Relaxed structures: Fm-3m CaTe(100) on Pna21 CdP2(010)

5 cells of CaTe(100) on 2 of CdP2(010), with [031] along [100]; the film is strained by +2.8% and −1.4% in the plane and +0.0% along its normal. The learned potential PET-MAD placed the film on the substrate, for up to three pairs of terminations. DFT then relaxed up to 6 Å on each side of the interface, with the rest of the substrate held and the rest of the film rigid, and the same atoms of each slab alone.

The interface (30 Ca, 28 Cd, 56 P and 30 Te atoms), relaxed in r2SCAN+rVV10:
144
Lattice="0 9.9192 0 -10.3401 0 0 0 0 51.2" pbc="T T F"
Cd -5.304 1.208 6.694
Cd -0.134 1.208 6.694
P -7.185 9.587 7.117
P -2.014 9.587 7.117
P -8.476 1.167 8.176
P -3.306 1.167 8.176
P -5.917 8.567 8.575
P -0.747 8.567 8.575
Cd -7.952 3.349 9.342
Cd -2.782 3.349 9.342
P -9.641 9.915 9.619
P -4.471 9.915 9.619
P -9.675 5.179 9.737
P -4.505 5.179 9.737
Cd -7.695 8.373 10.447
Cd -2.525 8.373 10.447
P -5.921 3.811 10.789
P -0.75 3.811 10.789
P -8.575 6.155 11.343
P -3.405 6.155 11.343
Cd -5.185 1.514 11.597
Cd -0.015 1.514 11.597
P -6.998 4.927 12.304
P -1.828 4.927 12.304
P -6.983 9.857 12.518
P -1.813 9.857 12.518
Cd -10.337 6.48 13.203
Cd -5.167 6.48 13.203
P -8.55 1.186 13.427
P -3.38 1.186 13.427
P -5.965 8.733 14.062
P -0.795 8.733 14.062
Cd -7.752 3.439 14.285
Cd -2.582 3.439 14.285
P -9.568 0.062 14.97
P -4.398 0.062 14.97
P -9.568 5.022 15.219
P -4.398 5.022 15.219
Cd -7.752 8.398 15.904
Cd -2.582 8.398 15.904
P -5.965 3.774 16.128
P -0.795 3.774 16.128
P -8.55 6.145 16.763
P -3.38 6.145 16.763
Cd -10.337 1.521 16.986
Cd -5.167 1.521 16.986
P -6.983 4.897 17.671
P -1.813 4.897 17.671
P -6.983 9.857 17.92
P -1.813 9.857 17.92
Cd -10.337 6.48 18.605
Cd -5.167 6.48 18.605
P -8.55 1.186 18.829
P -3.38 1.186 18.829
P -5.965 8.733 19.464
P -0.795 8.733 19.464
Cd -7.752 3.439 19.688
Cd -2.582 3.439 19.688
P -9.588 0.096 20.393
P -4.425 0.083 20.384
P -9.567 5.014 20.599
P -4.402 5.012 20.611
Cd -7.779 8.442 21.289
Cd -2.619 8.408 21.257
P -5.985 3.768 21.544
P -0.801 3.757 21.537
P -8.452 6.111 22.11
P -3.301 6.102 22.137
Cd -5.16 1.547 22.455
Cd -10.213 1.598 22.507
P -1.889 0.091 23.168
P -7.064 4.733 23.175
P -1.912 4.689 23.174
P -7.096 0.004 23.343
Cd -0.175 6.491 23.486
Cd -5.348 6.578 23.559
P -3.32 1.397 24.282
P -8.529 1.285 24.483
P -0.802 8.695 24.507
P -5.942 8.742 24.766
P -4.49 0.253 25.692
P -9.76 9.895 25.727
Cd -2.687 8.486 26.076
Cd -7.883 8.312 26.348
Te -8.923 6.287 28.315
Ca -3.873 1.294 28.383
Te -4.863 4.277 28.449
Ca -7.957 3.214 28.461
Te -0.743 2.343 28.585
Ca -10.055 9.362 28.615
Te -6.928 0.235 28.657
Ca -1.777 5.17 28.673
Ca -5.813 7.194 28.767
Te -2.726 8.13 28.82
Te -3.822 1.272 31.707
Ca -0.725 2.278 31.724
Te -7.953 3.288 31.683
Ca -4.85 4.224 31.689
Ca -8.972 6.256 31.705
Ca -6.915 0.301 31.774
Te -1.728 5.266 31.777
Te -5.876 7.218 31.813
Te -10.013 9.214 31.776
Ca -2.76 8.247 31.881
Te -6.914 0.292 34.925
Ca -3.812 1.284 34.925
Te -0.71 2.276 34.925
Ca -7.948 3.268 34.925
Te -4.846 4.26 34.925
Ca -1.744 5.252 34.925
Te -8.982 6.244 34.925
Ca -5.88 7.236 34.925
Te -2.778 8.228 34.925
Ca -10.016 9.22 34.925
Ca -6.914 0.292 38.104
Te -3.812 1.284 38.104
Ca -0.71 2.276 38.104
Te -7.948 3.268 38.104
Ca -4.846 4.26 38.104
Te -1.744 5.252 38.104
Ca -8.982 6.244 38.104
Te -5.88 7.236 38.104
Ca -2.778 8.228 38.104
Te -10.016 9.22 38.104
Te -6.919 0.294 41.251
Ca -3.823 1.285 41.303
Te -0.715 2.278 41.251
Ca -7.959 3.269 41.303
Te -4.851 4.262 41.251
Ca -1.755 5.253 41.303
Te -8.987 6.245 41.251
Ca -5.891 7.237 41.303
Te -2.783 8.229 41.251
Ca -10.027 9.221 41.303
Ca -6.924 0.292 44.337
Ca -0.72 2.276 44.337
Ca -4.856 4.26 44.337
Ca -8.992 6.243 44.337
Ca -2.788 8.227 44.337
Te -3.821 1.284 44.501
Te -7.957 3.268 44.501
Te -1.753 5.252 44.501
Te -5.889 7.236 44.501
Te -10.025 9.22 44.501

The strained slab of Fm-3m CaTe(100) alone (30 Ca and 30 Te atoms), relaxed in r2SCAN+rVV10:
60
Lattice="0 9.9192 0 -10.3401 0 0 0 0 30.24" pbc="T T F"
Te -6.92 0.298 7.136
Te -0.717 2.282 7.136
Te -4.852 4.266 7.136
Te -8.989 6.251 7.136
Te -2.785 8.233 7.136
Ca -3.817 1.288 7.303
Ca -7.953 3.274 7.301
Ca -1.747 5.255 7.301
Ca -5.883 7.239 7.301
Ca -10.021 9.224 7.301
Ca -6.918 0.296 10.329
Ca -0.714 2.28 10.329
Ca -4.85 4.263 10.329
Ca -8.986 6.247 10.329
Ca -2.781 8.232 10.329
Te -3.817 1.29 10.381
Te -7.954 3.274 10.383
Te -1.75 5.258 10.383
Te -5.886 7.241 10.383
Te -10.021 9.225 10.383
Te -6.919 0.296 13.529
Ca -3.817 1.288 13.529
Te -0.715 2.28 13.529
Ca -7.953 3.272 13.529
Te -4.851 4.263 13.529
Ca -1.749 5.255 13.529
Te -8.987 6.247 13.529
Ca -5.885 7.239 13.529
Te -2.783 8.231 13.529
Ca -10.021 9.223 13.529
Ca -6.919 0.296 16.708
Te -3.817 1.288 16.708
Ca -0.715 2.28 16.708
Te -7.953 3.272 16.708
Ca -4.851 4.263 16.708
Te -1.749 5.255 16.708
Ca -8.987 6.247 16.708
Te -5.885 7.239 16.708
Ca -2.783 8.231 16.708
Te -10.021 9.223 16.708
Te -6.924 0.297 19.855
Ca -3.828 1.289 19.907
Te -0.72 2.281 19.855
Ca -7.964 3.273 19.907
Te -4.856 4.265 19.855
Ca -1.76 5.256 19.907
Te -8.992 6.249 19.855
Ca -5.896 7.24 19.907
Te -2.788 8.233 19.855
Ca -10.032 9.224 19.907
Ca -6.929 0.295 22.941
Ca -0.725 2.279 22.941
Ca -4.861 4.263 22.941
Ca -8.997 6.247 22.941
Ca -2.793 8.231 22.941
Te -3.826 1.288 23.104
Te -7.962 3.272 23.104
Te -1.758 5.255 23.104
Te -5.894 7.239 23.104
Te -10.03 9.223 23.104
